Relaxed point defects in BiInB2O6 (R-3)

Each is one defect in a periodic cell, named by the atoms that it adds and removes. Nearby atoms may have rearranged, and its site needn't be the most stable one. Unless it was free, the lattice is the bulk crystal's, which may come from another functional.

Be in place of one B atom (B15BeBi8In8O48, charge -1), loosely relaxed in r2SCAN:
80
Lattice="-4.9804 -8.6263 0 -9.9608 0 0 -4.9804 -2.8754 -10.8977" pbc="T T T"
Bi -7.515 -7.15 -10.896
B -12.465 -10.093 -9.454
B -17.452 -10.037 -9.455
O -13.843 -10.005 -9.5
O -8.867 -9.957 -9.461
O -16.686 -8.887 -9.502
O -11.708 -8.944 -9.473
O -14.294 -6.988 -9.501
O -9.426 -7.023 -9.455
B -14.906 -5.749 -9.452
O -6.319 -5.667 -9.472
O -11.327 -5.578 -9.452
O -9.126 -4.652 -9.454
O -14.146 -4.599 -9.457
O -6.867 -2.7 -9.46
O -11.853 -2.641 -9.473
B -9.959 -5.751 -9.413
In -14.944 -8.627 -8.231
In -10.023 -8.654 -8.131
In -7.409 -4.358 -8.128
In -12.442 -4.24 -8.126
O -15.477 -10.277 -6.945
O -8.279 -8.385 -6.903
O -13.244 -8.266 -6.946
O -16.101 -7.338 -6.945
O -11.102 -7.214 -6.907
B -7.515 -7.244 -6.941
B -12.477 -7.123 -6.94
O -8.123 -6.008 -6.903
O -13.083 -5.889 -6.899
O -10.651 -4.034 -6.905
O -8.517 -2.975 -6.903
B -9.889 -2.887 -6.94
O -10.693 -10.159 -6.819
O -5.77 -4.183 -6.815
O -13.408 -2.909 -6.815
Be -4.977 -2.875 -6.825
Bi -12.453 -9.998 -5.491
Bi -5.04 -5.786 -5.498
Bi -12.391 -1.467 -5.497
Bi -9.955 -5.754 -5.45
B -9.907 -8.634 -4.004
O -11.28 -8.539 -4.006
O -9.148 -7.483 -4.017
O -11.861 -5.585 -4.013
O -6.883 -5.501 -4.004
B -12.483 -4.353 -4.003
B -7.491 -4.266 -4.002
O -3.897 -4.266 -4.039
O -8.868 -4.188 -4.017
O -11.716 -3.211 -4.006
O -6.726 -3.119 -4.038
O -4.319 -1.245 -4.042
B -14.938 -8.625 -3.898
O -6.338 -8.44 -3.94
O -14.098 -7.539 -3.945
O -9.438 -1.27 -3.942
In -4.982 -2.875 -2.79
In -12.413 -7.222 -2.706
In -7.461 -7.144 -2.706
In -10.004 -2.891 -2.712
B -4.947 -5.749 -1.456
O -5.533 -4.501 -1.463
O -3.298 -2.544 -1.464
O -6.11 -1.585 -1.465
B -7.483 -1.467 -1.456
B -2.508 -1.416 -1.458
O -13.034 -8.84 -1.4
O -8.069 -8.789 -1.412
O -10.694 -6.917 -1.42
O -5.745 -6.869 -1.401
O -13.533 -5.868 -1.411
B -9.957 -5.751 -1.433
O -8.578 -5.804 -1.418
O -10.601 -4.53 -1.419
O -8.278 -2.595 -1.411
O -11.099 -1.547 -1.404
Bi -7.419 -4.287 -0.005
Bi -4.987 -0.06 -0.005
Bi -9.959 -0.003 -0.002

Be in place of one B atom (B15BeBi8In8O48, charge +1), loosely relaxed in r2SCAN:
80
Lattice="-4.9804 -8.6263 0 -9.9608 0 0 -4.9804 -2.8754 -10.8977" pbc="T T T"
Bi -12.556 -7.275 -10.894
O -8.759 -9.908 -9.754
B -17.366 -10.077 -9.564
O -9.299 -6.963 -9.571
O -11.367 -5.756 -9.569
O -11.818 -2.719 -9.56
O -16.582 -8.949 -9.474
B -9.982 -5.772 -9.521
O -13.81 -9.851 -9.427
O -11.617 -8.932 -9.424
O -6.441 -5.565 -9.445
O -9.318 -4.573 -9.414
B -12.444 -10.039 -9.344
O -14.36 -6.812 -9.322
O -6.912 -2.671 -9.293
B -15.057 -5.645 -9.209
O -14.393 -4.422 -8.889
In -9.818 -8.615 -8.31
In -12.3 -4.372 -8.256
In -14.961 -8.569 -8.101
In -7.659 -4.346 -8.072
Be -5.008 -3.512 -7.615
O -4.899 -1.961 -7.328
O -13.593 -2.746 -7.024
O -8.201 -8.389 -6.94
O -11.029 -7.479 -6.9
O -16.108 -7.211 -6.855
B -12.398 -7.249 -6.9
B -7.525 -7.193 -6.893
O -12.883 -5.954 -6.886
O -8.25 -6.018 -6.862
O -15.624 -10.186 -6.82
O -13.26 -8.327 -6.787
O -10.812 -3.938 -6.832
O -8.668 -2.908 -6.78
B -10.038 -2.79 -6.827
O -6.009 -4.225 -6.744
Bi -4.995 -5.697 -5.466
Bi -10.073 -5.806 -5.438
Bi -7.387 -1.482 -5.419
Bi -2.534 -1.421 -5.383
O -9.181 -7.504 -4.066
O -9.212 -1.273 -4.134
B -14.858 -8.663 -4.022
B -10.017 -8.604 -3.988
O -6.28 -8.634 -4.005
O -11.389 -8.448 -4.018
O -6.814 -5.569 -4.024
B -7.489 -4.358 -3.976
O -8.865 -4.328 -4.01
O -3.881 -4.088 -4.03
O -11.654 -3.127 -3.983
O -4.498 -1.24 -3.995
O -14.181 -7.496 -3.933
O -11.899 -5.493 -3.923
B -12.473 -4.244 -3.945
O -6.802 -3.165 -3.895
In -7.42 -7.237 -2.796
In -9.888 -2.9 -2.757
In -12.495 -7.147 -2.692
In -5.026 -2.863 -2.67
O -8.003 -8.847 -1.489
O -8.566 -5.972 -1.498
B -9.931 -5.794 -1.497
O -13.604 -5.733 -1.482
O -11.039 -1.587 -1.505
B -2.452 -1.477 -1.499
O -13.118 -8.792 -1.399
O -10.768 -6.889 -1.43
O -5.743 -6.892 -1.374
B -5.006 -5.704 -1.423
O -10.442 -4.518 -1.425
O -5.687 -4.503 -1.388
O -3.265 -2.59 -1.403
O -6.111 -1.45 -1.401
B -7.487 -1.393 -1.387
O -8.254 -2.541 -1.32
Bi -5.043 -8.572 -0.074
Bi -9.888 -8.564 -0.021
Bi -12.355 -4.301 -0.024

Be in place of one B atom (B15BeBi8In8O48, charge +3, atomic moments summing to 1.8 μB), loosely relaxed in r2SCAN:
80
Lattice="-4.9804 -8.6263 0 -9.9608 0 0 -4.9804 -2.8754 -10.8977" pbc="T T T"
Bi -12.551 -7.279 -10.885
O -8.728 -9.777 -9.78
B -17.354 -10.061 -9.568
O -9.33 -6.896 -9.555
O -11.419 -5.738 -9.55
O -11.913 -2.742 -9.577
O -16.476 -8.998 -9.492
B -10.037 -5.723 -9.535
O -9.374 -4.516 -9.466
O -11.537 -9.033 -9.362
O -6.499 -5.65 -9.412
O -13.685 -10.052 -9.267
O -14.364 -6.844 -9.325
B -15.1 -5.69 -9.23
B -12.324 -10.135 -9.131
O -14.474 -4.442 -8.934
O -6.703 -2.733 -8.846
In -9.802 -8.514 -8.285
In -12.413 -4.404 -8.248
In -14.907 -8.628 -8.104
In -7.809 -4.456 -8.053
Be -5.43 -3.406 -8.012
O -4.609 -2.127 -7.472
O -13.336 -2.589 -7.158
O -8.157 -8.436 -6.931
O -11.056 -7.37 -6.882
O -10.875 -3.981 -6.859
O -15.605 -10.213 -6.763
O -13.227 -8.376 -6.806
B -12.438 -7.252 -6.849
O -16.062 -7.247 -6.769
B -7.486 -7.237 -6.84
O -8.229 -6.084 -6.812
O -13.011 -5.973 -6.798
O -6.027 -4.154 -6.76
B -10.081 -2.852 -6.787
O -8.721 -3.033 -6.664
Bi -5.024 -5.636 -5.509
Bi -10.058 -5.765 -5.389
Bi -7.437 -1.523 -5.4
Bi -2.46 -1.405 -5.3
O -3.875 -4.074 -4.179
B -14.872 -8.607 -4.1
O -9.206 -7.499 -4.052
O -14.179 -7.428 -4.129
O -6.797 -5.557 -4.054
O -9.22 -1.215 -4.119
B -10.019 -8.618 -3.984
O -6.291 -8.584 -4.016
O -11.394 -8.506 -4.023
O -11.899 -5.499 -3.993
B -12.461 -4.253 -4.021
O -11.644 -3.135 -3.982
O -4.458 -1.24 -3.984
O -8.835 -4.315 -3.912
B -7.463 -4.333 -3.943
O -6.769 -3.146 -3.88
In -7.482 -7.218 -2.768
In -12.492 -7.142 -2.771
In -9.893 -2.888 -2.705
In -4.996 -2.84 -2.652
O -13.617 -5.715 -1.611
O -13.128 -8.794 -1.458
O -10.81 -6.86 -1.48
O -5.737 -6.878 -1.476
O -8.606 -5.957 -1.454
B -9.974 -5.767 -1.493
B -5.014 -5.679 -1.514
O -11.017 -1.52 -1.503
B -2.44 -1.456 -1.469
O -8.01 -8.834 -1.413
O -10.48 -4.489 -1.393
O -5.694 -4.484 -1.424
O -3.211 -2.602 -1.43
B -7.469 -1.401 -1.373
O -6.098 -1.428 -1.378
O -8.239 -2.542 -1.266
Bi -14.914 -8.506 -0.19
Bi -9.937 -8.501 -0.018
Bi -12.383 -4.34 -0.039

Be in place of one B atom (B15BeBi8In8O48, atomic moments summing to 0.9 μB), loosely relaxed in r2SCAN:
80
Lattice="-4.9804 -8.6263 0 -9.9608 0 0 -4.9804 -2.8754 -10.8977" pbc="T T T"
Bi -12.402 -7.164 -10.892
Bi -7.496 -7.176 -10.895
Bi -14.929 -2.875 -10.887
Bi -9.968 -2.91 -10.891
B -12.447 -10.089 -9.451
O -13.825 -10.002 -9.482
O -8.854 -9.946 -9.464
O -16.668 -8.889 -9.46
O -11.69 -8.939 -9.49
O -14.29 -6.992 -9.459
O -9.408 -7.014 -9.457
O -9.145 -4.64 -9.457
O -6.846 -2.699 -9.452
O -11.853 -2.649 -9.475
B -17.44 -10.038 -9.442
B -14.91 -5.757 -9.426
B -9.963 -5.751 -9.412
O -6.326 -5.684 -9.445
O -11.337 -5.602 -9.436
O -14.158 -4.603 -9.426
In -14.93 -8.642 -8.207
In -7.429 -4.35 -8.154
In -10.012 -8.642 -8.149
In -12.426 -4.264 -8.15
O -15.481 -10.282 -6.923
O -8.242 -8.371 -6.91
O -13.236 -8.295 -6.925
O -11.11 -7.206 -6.907
B -7.488 -7.225 -6.898
B -12.484 -7.148 -6.9
O -8.096 -5.994 -6.893
O -10.647 -4.041 -6.903
O -8.514 -2.976 -6.899
B -9.888 -2.891 -6.933
O -10.676 -10.166 -6.832
O -16.059 -7.319 -6.835
O -13.109 -5.909 -6.817
O -5.772 -4.188 -6.773
O -13.395 -2.935 -6.818
Be -4.953 -2.877 -6.816
Bi -12.422 -10.016 -5.503
Bi -5.023 -5.764 -5.472
Bi -12.412 -1.476 -5.495
Bi -9.953 -5.76 -5.441
O -14.124 -7.49 -4.068
O -6.859 -5.529 -4.071
O -3.895 -4.273 -4.077
B -14.963 -8.605 -3.957
B -9.92 -8.638 -4.001
O -11.296 -8.537 -4.021
O -9.16 -7.487 -4.006
O -11.853 -5.589 -4.022
B -12.467 -4.36 -4.019
B -7.458 -4.271 -4.022
O -8.831 -4.2 -4.008
O -11.718 -3.209 -4.005
O -6.684 -3.141 -4.042
O -4.341 -1.254 -4.037
O -6.354 -8.443 -3.946
O -9.405 -1.222 -3.945
In -4.978 -2.869 -2.761
In -12.412 -7.202 -2.723
In -7.472 -7.168 -2.696
In -9.985 -2.875 -2.72
O -13.539 -5.852 -1.454
B -4.954 -5.75 -1.476
O -5.556 -4.509 -1.478
O -3.284 -2.566 -1.462
O -6.105 -1.56 -1.465
B -7.478 -1.447 -1.475
B -2.5 -1.429 -1.454
O -13.043 -8.822 -1.448
O -8.072 -8.809 -1.409
O -10.696 -6.902 -1.424
O -5.732 -6.886 -1.432
O -8.567 -5.808 -1.43
B -9.948 -5.745 -1.443
O -10.574 -4.516 -1.422
O -8.267 -2.577 -1.421
O -11.091 -1.549 -1.403
